Relaxed structures from a DFT study of interstitial F in Si (Fd-3m)

They can include metastable forms, forms that only their symmetry keeps from distorting, and reference structures, such as a clean host or a free molecule. Many lattices were held, and may come from another functional. Learned potentials proposed many of the starting structures, and made any amorphous part.

A supercell with the defect (1 F and 64 Si atoms, charge -1), relaxed in r2SCAN:
65
Lattice="10.8884 0 0 0 0 10.8885 0 -10.8885 0" pbc="T T T"
Si 0.672 -10.201 0.646
Si 3.409 -2.05 0.646
Si 6.094 -10.197 0.711
Si 3.413 -7.517 0.711
Si 8.84 -7.489 0.686
Si 0.675 -4.761 0.677
Si 6.121 -4.77 0.686
Si 8.849 -2.046 0.677
Si 10.216 -8.846 2.041
Si 2.047 -6.118 2.026
Si 4.765 -3.393 2.041
Si 10.193 -3.417 2.042
Si 2.028 -0.694 1.954
Si 7.493 -0.675 2.026
Si 4.688 -8.922 2.118
Si 7.467 -6.143 2.053
Si 8.843 -10.207 3.402
Si 0.672 -7.451 3.397
Si 6.094 -7.516 3.394
Si 3.404 -4.768 3.402
Si 8.832 -4.779 3.401
Si 0.674 -2.048 3.37
Si 6.16 -2.05 3.397
Si 3.279 -10.332 3.526
F 2.175 -0.549 4.628
Si 2.027 -8.761 4.778
Si 7.492 -8.833 4.759
Si 4.777 -6.118 4.759
Si 10.2 -6.113 4.765
Si 2.05 -3.404 4.755
Si 7.498 -3.41 4.765
Si 4.85 -0.695 4.778
Si 10.207 -0.672 4.755
Si 0.671 -10.174 6.133
Si 6.158 -10.203 6.135
Si 3.407 -7.452 6.135
Si 8.848 -7.482 6.13
Si 0.688 -4.76 6.117
Si 6.128 -4.763 6.13
Si 3.436 -2.05 6.132
Si 8.85 -2.034 6.117
Si 4.765 -8.846 7.478
Si 10.192 -8.845 7.503
Si 2.039 -6.113 7.494
Si 7.486 -6.125 7.486
Si 4.765 -3.419 7.502
Si 10.216 -3.394 7.477
Si 2.049 -0.673 7.484
Si 7.498 -0.683 7.494
Si 3.402 -10.208 8.85
Si 0.674 -7.481 8.847
Si 8.85 -4.76 8.843
Si 0.688 -2.034 8.843
Si 6.129 -2.047 8.847
Si 8.83 -10.205 8.863
Si 6.121 -7.49 8.854
Si 3.406 -4.78 8.863
Si 7.468 -8.856 10.227
Si 2.047 -8.832 10.2
Si 4.755 -6.142 10.227
Si 10.206 -6.123 10.209
Si 2.041 -3.41 10.196
Si 7.486 -3.404 10.209
Si 4.778 -0.675 10.2
Si 10.201 -0.681 10.196

A supercell with the defect (1 F and 216 Si atoms, charge -1), relaxed in PBEsol:
217
Lattice="16.3327 0 0 0 0 16.3327 0 -16.3327 0" pbc="T T T"
Si 0.699 -15.651 0.683
Si 6.125 -15.652 0.681
Si 11.586 -15.667 0.664
Si 3.405 -12.927 0.679
Si 8.848 -12.932 0.69
Si 14.291 -12.912 0.683
Si 0.683 -10.206 0.679
Si 6.123 -10.206 0.681
Si 11.567 -10.208 0.682
Si 3.404 -7.487 0.681
Si 8.843 -7.487 0.679
Si 14.292 -7.486 0.681
Si 0.679 -4.763 0.689
Si 6.122 -4.766 0.68
Si 11.569 -4.779 0.682
Si 3.402 -2.043 0.682
Si 8.831 -2.041 0.682
Si 14.277 -2.025 0.664
Si 4.763 -14.291 2.042
Si 10.219 -14.301 2.031
Si 15.647 -14.296 2.036
Si 2.041 -11.57 2.041
Si 7.485 -11.567 2.039
Si 12.928 -11.564 2.049
Si 4.764 -8.847 2.042
Si 10.207 -8.844 2.041
Si 15.653 -8.847 2.042
Si 2.044 -6.126 2.039
Si 7.487 -6.122 2.041
Si 12.932 -6.127 2.048
Si 4.765 -3.402 2.042
Si 10.214 -3.396 2.035
Si 15.643 -3.392 2.031
Si 2.046 -0.682 2.049
Si 7.483 -0.678 2.049
Si 12.93 -0.681 2.075
Si 3.405 -15.654 3.407
Si 14.291 -15.652 3.419
Si 8.848 -15.643 3.401
Si 0.676 -12.935 3.398
Si 6.125 -12.93 3.403
Si 11.56 -12.931 3.401
Si 3.402 -10.209 3.403
Si 8.847 -10.208 3.403
Si 14.289 -10.206 3.406
Si 0.681 -7.485 3.403
Si 6.125 -7.485 3.403
Si 11.57 -7.488 3.406
Si 3.402 -4.764 3.403
Si 8.852 -4.759 3.397
Si 14.3 -4.763 3.401
Si 0.679 -2.05 3.401
Si 6.122 -2.041 3.406
Si 11.567 -2.043 3.42
Si 2.041 -14.291 4.763
Si 7.485 -14.293 4.765
Si 12.929 -14.283 4.766
Si 4.764 -11.569 4.763
Si 10.21 -11.567 4.764
Si 15.652 -11.57 4.763
Si 2.041 -8.847 4.763
Si 7.487 -8.846 4.763
Si 12.93 -8.846 4.768
Si 4.764 -6.124 4.763
Si 10.208 -6.122 4.762
Si 15.651 -6.126 4.765
Si 2.043 -3.4 4.764
Si 7.488 -3.402 4.762
Si 12.932 -3.41 4.766
Si 4.764 -0.681 4.768
Si 10.201 -0.678 4.766
Si 15.66 -0.682 4.766
Si 0.683 -15.654 6.128
Si 6.122 -15.651 6.126
Si 11.569 -15.652 6.124
Si 3.402 -12.93 6.125
Si 8.847 -12.93 6.124
Si 14.289 -12.927 6.128
Si 0.68 -10.209 6.125
Si 6.125 -10.208 6.125
Si 11.567 -10.207 6.126
Si 3.402 -7.486 6.125
Si 8.847 -7.485 6.124
Si 14.292 -7.488 6.126
Si 0.68 -4.764 6.124
Si 6.126 -4.764 6.124
Si 11.57 -4.767 6.127
Si 3.404 -2.043 6.126
Si 8.844 -2.04 6.127
Si 14.291 -2.042 6.124
Si 4.763 -14.291 7.486
Si 10.208 -14.29 7.485
Si 15.652 -14.291 7.485
Si 2.04 -11.57 7.487
Si 7.486 -11.569 7.485
Si 12.93 -11.564 7.485
Si 4.764 -8.847 7.486
Si 10.208 -8.846 7.485
Si 15.652 -8.848 7.486
Si 2.042 -6.124 7.485
Si 7.487 -6.124 7.485
Si 12.931 -6.128 7.485
Si 4.764 -3.403 7.485
Si 10.208 -3.402 7.485
Si 15.653 -3.402 7.485
Si 2.046 -0.68 7.485
Si 7.482 -0.679 7.485
Si 12.93 -0.68 7.485
Si 3.402 -15.651 8.848
Si 8.843 -15.653 8.844
Si 14.291 -15.652 8.848
Si 0.679 -12.931 8.85
Si 6.124 -12.93 8.848
Si 11.569 -12.926 8.844
Si 3.402 -10.209 8.848
Si 8.846 -10.208 8.848
Si 14.292 -10.208 8.847
Si 0.68 -7.486 8.848
Si 6.125 -7.486 8.847
Si 11.569 -7.487 8.846
Si 3.402 -4.764 8.848
Si 8.847 -4.763 8.848
Si 14.291 -4.768 8.844
Si 0.684 -2.041 8.844
Si 6.123 -2.042 8.845
Si 11.568 -2.043 8.848
Si 2.041 -14.294 10.209
Si 7.486 -14.29 10.208
Si 12.932 -14.282 10.203
Si 4.763 -11.57 10.209
Si 10.208 -11.569 10.208
Si 15.649 -11.57 10.209
Si 2.041 -8.847 10.209
Si 7.486 -8.846 10.208
Si 12.931 -8.846 10.204
Si 4.764 -6.124 10.208
Si 10.211 -6.126 10.206
Si 15.653 -6.124 10.208
Si 2.041 -3.403 10.208
Si 7.485 -3.399 10.206
Si 12.93 -3.41 10.204
Si 4.764 -0.68 10.203
Si 10.201 -0.68 10.204
Si 15.661 -0.679 10.203
Si 14.294 -2.043 11.55
Si 6.121 -15.653 11.566
Si 0.675 -15.644 11.575
Si 11.567 -15.649 11.55
Si 3.4 -12.931 11.57
Si 8.851 -12.935 11.573
Si 14.299 -12.935 11.574
Si 0.68 -10.21 11.57
Si 6.125 -10.209 11.569
Si 11.57 -10.205 11.565
Si 3.402 -7.486 11.569
Si 8.847 -7.485 11.569
Si 14.291 -7.489 11.566
Si 0.675 -4.76 11.573
Si 6.126 -4.764 11.569
Si 11.562 -4.763 11.571
Si 3.405 -2.041 11.565
Si 8.848 -2.049 11.57
Si 4.763 -14.291 12.93
Si 10.213 -14.296 12.934
Si 15.635 -14.308 12.948
Si 2.041 -11.569 12.934
Si 7.487 -11.57 12.929
Si 12.932 -11.565 12.922
Si 4.763 -8.847 12.93
Si 10.208 -8.847 12.93
Si 15.653 -8.847 12.93
Si 2.041 -6.124 12.929
Si 7.485 -6.125 12.932
Si 12.93 -6.128 12.923
Si 4.764 -3.402 12.929
Si 10.216 -3.394 12.937
Si 15.647 -3.398 12.935
Si 2.046 -0.679 12.922
Si 7.483 -0.68 12.923
Si 12.93 -0.681 12.889
Si 3.402 -15.652 14.291
Si 14.265 -15.678 14.318
Si 8.829 -15.65 14.291
Si 0.676 -12.935 14.284
Si 6.121 -12.927 14.292
Si 11.565 -12.911 14.289
Si 3.403 -10.208 14.29
Si 8.842 -10.205 14.292
Si 14.291 -10.209 14.291
Si 0.684 -7.49 14.292
Si 6.123 -7.487 14.29
Si 11.568 -7.485 14.291
Si 3.406 -4.768 14.292
Si 8.848 -4.762 14.283
Si 14.293 -4.782 14.291
Si 0.7 -2.046 14.288
Si 6.125 -2.042 14.291
Si 11.583 -2.028 14.303
F 12.942 -0.669 15.646
Si 2.045 -14.284 15.651
Si 7.482 -14.282 15.653
Si 12.928 -14.249 15.652
Si 4.764 -11.564 15.652
Si 10.199 -11.564 15.653
Si 15.659 -11.566 15.651
Si 2.046 -8.847 15.652
Si 7.482 -8.845 15.652
Si 12.93 -8.846 15.652
Si 4.765 -6.128 15.652
Si 10.202 -6.126 15.651
Si 15.661 -6.129 15.653
Si 2.047 -3.411 15.653
Si 7.484 -3.408 15.651
Si 12.931 -3.436 15.651
Si 4.764 -0.68 15.652
Si 10.175 -0.679 15.651
Si 15.694 -0.683 15.652

A supercell with the defect (1 F and 216 Si atoms, charge -1), relaxed in RPBE:
217
Lattice="16.3327 0 0 0 0 16.3327 0 -16.3327 0" pbc="T T T"
Si 0.699 -15.652 0.683
Si 6.125 -15.652 0.681
Si 11.578 -15.66 0.671
Si 3.405 -12.927 0.679
Si 8.846 -12.93 0.689
Si 14.292 -12.911 0.683
Si 0.684 -10.206 0.679
Si 6.123 -10.206 0.681
Si 11.567 -10.208 0.682
Si 3.405 -7.487 0.681
Si 8.843 -7.487 0.679
Si 14.292 -7.486 0.681
Si 0.68 -4.764 0.688
Si 6.123 -4.766 0.68
Si 11.569 -4.78 0.682
Si 3.402 -2.043 0.682
Si 8.83 -2.041 0.682
Si 14.283 -2.032 0.671
Si 4.763 -14.291 2.042
Si 10.213 -14.296 2.037
Si 15.647 -14.296 2.036
Si 2.041 -11.57 2.041
Si 7.484 -11.566 2.039
Si 12.928 -11.564 2.049
Si 4.764 -8.846 2.042
Si 10.207 -8.845 2.042
Si 15.653 -8.847 2.042
Si 2.044 -6.126 2.039
Si 7.487 -6.123 2.041
Si 12.932 -6.128 2.049
Si 4.765 -3.403 2.042
Si 10.214 -3.397 2.035
Si 15.647 -3.397 2.036
Si 2.046 -0.682 2.049
Si 7.482 -0.679 2.049
Si 12.93 -0.681 2.077
Si 3.405 -15.654 3.407
Si 14.291 -15.652 3.42
Si 8.846 -15.644 3.403
Si 0.676 -12.935 3.398
Si 6.125 -12.93 3.403
Si 11.561 -12.93 3.403
Si 3.402 -10.209 3.403
Si 8.846 -10.208 3.403
Si 14.289 -10.206 3.407
Si 0.681 -7.485 3.403
Si 6.125 -7.485 3.403
Si 11.57 -7.488 3.406
Si 3.402 -4.764 3.403
Si 8.852 -4.759 3.397
Si 14.299 -4.764 3.403
Si 0.68 -2.05 3.403
Si 6.122 -2.041 3.406
Si 11.567 -2.043 3.42
Si 2.041 -14.291 4.763
Si 7.484 -14.292 4.766
Si 12.929 -14.284 4.767
Si 4.764 -11.569 4.763
Si 10.21 -11.566 4.765
Si 15.652 -11.57 4.763
Si 2.041 -8.847 4.763
Si 7.487 -8.846 4.763
Si 12.93 -8.847 4.768
Si 4.764 -6.124 4.763
Si 10.208 -6.123 4.762
Si 15.651 -6.127 4.766
Si 2.044 -3.401 4.765
Si 7.488 -3.402 4.762
Si 12.932 -3.409 4.767
Si 4.764 -0.681 4.768
Si 10.201 -0.679 4.767
Si 15.66 -0.682 4.767
Si 0.683 -15.654 6.128
Si 6.122 -15.651 6.127
Si 11.568 -15.652 6.125
Si 3.402 -12.93 6.125
Si 8.846 -12.93 6.124
Si 14.289 -12.927 6.128
Si 0.68 -10.209 6.125
Si 6.125 -10.208 6.125
Si 11.567 -10.206 6.126
Si 3.403 -7.486 6.125
Si 8.847 -7.485 6.124
Si 14.292 -7.488 6.127
Si 0.681 -4.764 6.124
Si 6.126 -4.764 6.124
Si 11.57 -4.767 6.127
Si 3.404 -2.043 6.126
Si 8.844 -2.04 6.127
Si 14.292 -2.042 6.125
Si 4.763 -14.291 7.486
Si 10.208 -14.29 7.485
Si 15.652 -14.291 7.485
Si 2.041 -11.57 7.486
Si 7.486 -11.569 7.486
Si 12.93 -11.564 7.485
Si 4.764 -8.847 7.486
Si 10.208 -8.846 7.486
Si 15.653 -8.848 7.486
Si 2.042 -6.124 7.486
Si 7.487 -6.124 7.485
Si 12.931 -6.129 7.485
Si 4.765 -3.403 7.485
Si 10.208 -3.402 7.485
Si 15.653 -3.403 7.485
Si 2.047 -0.681 7.485
Si 7.482 -0.679 7.485
Si 12.93 -0.68 7.486
Si 3.403 -15.651 8.847
Si 8.843 -15.652 8.844
Si 14.291 -15.652 8.847
Si 0.679 -12.931 8.849
Si 6.124 -12.93 8.847
Si 11.57 -12.926 8.844
Si 3.402 -10.209 8.848
Si 8.846 -10.208 8.848
Si 14.292 -10.208 8.847
Si 0.681 -7.486 8.847
Si 6.125 -7.486 8.847
Si 11.569 -7.487 8.845
Si 3.402 -4.764 8.848
Si 8.847 -4.763 8.848
Si 14.291 -4.768 8.844
Si 0.684 -2.041 8.844
Si 6.124 -2.042 8.845
Si 11.568 -2.043 8.848
Si 2.042 -14.294 10.208
Si 7.486 -14.29 10.208
Si 12.931 -14.282 10.203
Si 4.763 -11.569 10.209
Si 10.208 -11.569 10.208
Si 15.65 -11.569 10.208
Si 2.041 -8.847 10.209
Si 7.486 -8.846 10.208
Si 12.931 -8.846 10.203
Si 4.764 -6.124 10.208
Si 10.211 -6.126 10.206
Si 15.653 -6.124 10.208
Si 2.041 -3.403 10.208
Si 7.485 -3.399 10.205
Si 12.93 -3.41 10.203
Si 4.764 -0.68 10.203
Si 10.201 -0.68 10.203
Si 15.661 -0.679 10.203
Si 14.294 -2.043 11.55
Si 6.122 -15.652 11.566
Si 0.677 -15.644 11.572
Si 11.567 -15.65 11.55
Si 3.4 -12.93 11.57
Si 8.85 -12.935 11.573
Si 14.299 -12.933 11.572
Si 0.68 -10.21 11.57
Si 6.125 -10.208 11.569
Si 11.57 -10.205 11.565
Si 3.402 -7.486 11.569
Si 8.847 -7.485 11.569
Si 14.291 -7.489 11.566
Si 0.676 -4.76 11.573
Si 6.126 -4.763 11.569
Si 11.562 -4.764 11.569
Si 3.406 -2.041 11.565
Si 8.847 -2.048 11.569
Si 4.763 -14.291 12.93
Si 10.213 -14.296 12.934
Si 15.64 -14.303 12.942
Si 2.042 -11.569 12.933
Si 7.487 -11.57 12.929
Si 12.931 -11.565 12.922
Si 4.764 -8.847 12.93
Si 10.208 -8.847 12.929
Si 15.653 -8.847 12.93
Si 2.041 -6.124 12.929
Si 7.484 -6.126 12.932
Si 12.931 -6.128 12.923
Si 4.764 -3.402 12.929
Si 10.213 -3.398 12.934
Si 15.648 -3.398 12.934
Si 2.046 -0.679 12.922
Si 7.483 -0.68 12.923
Si 12.93 -0.681 12.888
Si 3.402 -15.652 14.291
Si 8.829 -15.65 14.291
Si 14.273 -15.67 14.31
Si 0.678 -12.933 14.284
Si 6.121 -12.927 14.292
Si 11.565 -12.91 14.289
Si 3.403 -10.207 14.29
Si 8.842 -10.205 14.292
Si 14.291 -10.209 14.291
Si 0.684 -7.49 14.292
Si 6.123 -7.487 14.29
Si 11.569 -7.485 14.291
Si 3.406 -4.768 14.292
Si 8.847 -4.763 14.284
Si 14.293 -4.781 14.291
Si 0.7 -2.045 14.288
Si 6.125 -2.042 14.291
Si 11.577 -2.033 14.298
F 12.938 -0.672 15.647
Si 2.045 -14.284 15.651
Si 7.482 -14.283 15.653
Si 12.928 -14.248 15.652
Si 4.764 -11.564 15.652
Si 10.199 -11.564 15.653
Si 15.659 -11.565 15.651
Si 2.046 -8.847 15.652
Si 7.482 -8.845 15.652
Si 12.93 -8.847 15.652
Si 4.765 -6.128 15.652
Si 10.202 -6.127 15.651
Si 15.66 -6.129 15.653
Si 2.047 -3.411 15.653
Si 7.483 -3.408 15.651
Si 12.931 -3.438 15.651
Si 4.764 -0.681 15.652
Si 10.172 -0.679 15.652
Si 15.695 -0.683 15.652
